Relaxed structures from a DFT study of the gas-phase reaction HfCp2Cl2 + cyclo[OSiH2OSiH2] → Hf(OSiH2OSiH2Cl)Cp2Cl; second reactant: a molecular model of a siloxane ring of two Si, surface modeled: silica

They can include metastable forms and fragments. Learned potentials proposed many of the starting structures.

A free molecule (10 C, 2 Cl, 14 H, 1 Hf, 2 O and 2 Si atoms, singlet), relaxed in ωB97X-D3(BJ):
31
pbc="F F F"
Hf 0.314 0.32 0.885
C -0.695 2.537 1.551
H -0.266 3.047 2.411
C -1.73 1.578 1.587
H -2.267 1.252 2.477
C -1.954 1.125 0.252
H -2.693 0.391 -0.068
C -1.061 1.82 -0.595
H -0.977 1.684 -1.672
C -0.264 2.673 0.206
H 0.547 3.311 -0.143
C -0.084 -1.337 2.725
H -0.126 -0.961 3.747
C -1.173 -1.467 1.834
H -2.212 -1.227 2.053
C -0.674 -1.948 0.593
H -1.259 -2.136 -0.307
C 0.72 -2.17 0.747
H 1.399 -2.51 -0.033
C 1.088 -1.781 2.049
H 2.097 -1.779 2.458
Cl 2.075 1.234 2.269
O 1.35 0.151 -0.801
Si 1.931 0.696 -2.196
H 3.408 0.6 -2.238
H 1.491 2.088 -2.47
O 1.342 -0.242 -3.427
Si 0.321 -1.495 -3.493
H 0.263 -2.002 -4.877
H 0.68 -2.556 -2.529
Cl -1.592 -0.897 -2.995

The reactants' complex (10 C, 2 Cl, 14 H, 1 Hf, 2 O and 2 Si atoms, singlet), relaxed in ωB97X-D3(BJ):
31
pbc="F F F"
Hf -0.14 -0.154 -0.27
C -0.103 1.946 -1.65
H -0.142 2.892 -1.112
C 1.055 1.225 -1.993
H 2.081 1.509 -1.766
C 0.654 0.013 -2.622
H 1.322 -0.767 -2.985
C -0.76 0.024 -2.715
H -1.379 -0.738 -3.183
C -1.233 1.195 -2.087
H -2.275 1.481 -1.955
C -0.065 -2.666 -0.24
H 0.796 -3.156 -0.69
C -1.27 -2.327 -0.89
H -1.514 -2.548 -1.927
C -2.101 -1.654 0.04
H -3.087 -1.236 -0.155
C -1.424 -1.64 1.292
H -1.797 -1.179 2.206
C -0.168 -2.249 1.118
H 0.611 -2.353 1.873
Cl -1.875 1.383 0.899
Cl 2.365 -0.801 -0.089
O 0.79 0.904 1.395
Si 0.199 2.006 2.573
H -0.73 1.44 3.564
H -0.11 3.359 2.085
O 1.757 1.98 3.196
Si 2.369 0.899 2.072
H 2.764 -0.344 2.753
H 3.408 1.558 1.265
